Relaxed structures from a DFT study of gaseous TiCl2(OtBu); name: (tert-butoxo)dichlorotitanium

They can include metastable forms and fragments. An ion may have rearranged or come apart. Learned potentials proposed many of the starting structures.

The neutral form of TiCl2(OtBu) (4 C, 2 Cl, 9 H, 1 O and 1 Ti atoms, doublet), relaxed in ωB97X-D3(BJ):
17
pbc="F F F"
Ti -2.59 0.144 1.018
Cl -3.346 -1.542 2.261
Cl -3.803 1.956 0.561
C 1.312 0.353 0.99
C 0.359 -0.023 -0.143
C 0.446 0.971 -1.3
C 0.59 -1.457 -0.615
O -0.972 0.045 0.381
H 1.2 -0.346 1.833
H 2.356 0.316 0.642
H 1.1 1.372 1.347
H 0.225 1.99 -0.948
H -0.279 0.709 -2.086
H 1.455 0.963 -1.739
H 1.606 -1.568 -1.024
H -0.133 -1.724 -1.401
H 0.471 -2.16 0.223

The cation of TiCl2(OtBu) (4 C, 2 Cl, 9 H, 1 O and 1 Ti atoms, charge +1, singlet), relaxed in ωB97X-D3(BJ):
17
pbc="F F F"
Ti -0.709 -1.074 2.45
Cl -2.835 -1.237 2.444
Cl 0.086 0.233 3.934
C 0.901 1.288 0.029
C 0.182 0.009 -0.365
C -1.166 0.247 -1.024
C 1.062 -0.968 -1.127
O -0.132 -0.686 0.938
H 1.828 1.071 0.579
H 1.167 1.839 -0.886
H 0.256 1.936 0.641
H -1.69 -0.701 -1.214
H -1.002 0.747 -1.991
H -1.802 0.9 -0.408
H 0.532 -1.911 -1.326
H 1.993 -1.176 -0.58
H 1.329 -0.516 -2.094

The anion of TiCl2(OtBu) (4 C, 2 Cl, 9 H, 1 O and 1 Ti atoms, charge -1, triplet), relaxed in ωB97X-D3(BJ):
17
pbc="F F F"
Ti -2.649 0.145 1.038
Cl -3.77 -1.603 2.189
Cl -3.976 2.091 0.755
C 1.382 0.37 0.957
C 0.372 -0.034 -0.13
C 0.45 0.949 -1.308
C 0.667 -1.462 -0.614
O -0.91 0.005 0.409
H 1.305 -0.322 1.811
H 2.419 0.354 0.578
H 1.152 1.384 1.318
H 0.208 1.966 -0.961
H -0.291 0.669 -2.075
H 1.453 0.958 -1.769
H 1.678 -1.547 -1.049
H -0.072 -1.756 -1.376
H 0.582 -2.166 0.229

The neutral form of TiCl(OtBu) (4 C, 1 Cl, 9 H, 1 O and 1 Ti atoms, triplet), relaxed in ωB97X-D3(BJ):
16
pbc="F F F"
Ti 0.333 0.811 -2.873
Cl -0.001 1.833 -4.874
C -1.287 -0.865 0.285
C 0.033 -0.098 0.19
C 1.205 -0.969 0.649
C -0.031 1.2 0.998
O 0.247 0.24 -1.172
H -2.118 -0.241 -0.078
H -1.242 -1.777 -0.33
H -1.5 -1.157 1.326
H 1.263 -1.882 0.036
H 1.088 -1.263 1.704
H 2.152 -0.418 0.543
H 0.911 1.761 0.893
H -0.195 0.992 2.067
H -0.856 1.834 0.637

The cation of TiCl(OtBu) (4 C, 1 Cl, 9 H, 1 O and 1 Ti atoms, charge +1, doublet), relaxed in ωB97X-D3(BJ):
16
pbc="F F F"
Ti 1.281 1.664 -2.113
Cl 0.123 2.063 -3.908
C -1.202 -0.519 -0.505
C 0.067 -0.081 0.214
C 0.981 -1.248 0.56
C -0.215 0.819 1.41
O 0.823 0.755 -0.755
H -1.812 0.349 -0.798
H -0.965 -1.116 -1.398
H -1.805 -1.145 0.171
H 1.217 -1.845 -0.334
H 0.472 -1.903 1.282
H 1.917 -0.895 1.02
H 0.72 1.173 1.868
H -0.771 0.247 2.168
H -0.831 1.683 1.119

The anion of TiCl(OtBu) (4 C, 1 Cl, 9 H, 1 O and 1 Ti atoms, charge -1, doublet), relaxed in ωB97X-D3(BJ):
16
pbc="F F F"
Ti 0.249 0.889 -2.877
Cl 0.447 1.611 -5.078
C -1.31 -0.876 0.353
C -0.018 -0.063 0.189
C 1.199 -0.929 0.549
C -0.062 1.183 1.086
O 0.095 0.342 -1.139
H -2.175 -0.258 0.065
H -1.283 -1.752 -0.315
H -1.446 -1.222 1.393
H 1.24 -1.804 -0.118
H 1.157 -1.276 1.596
H 2.123 -0.348 0.4
H 0.855 1.776 0.941
H -0.151 0.915 2.154
H -0.92 1.813 0.802
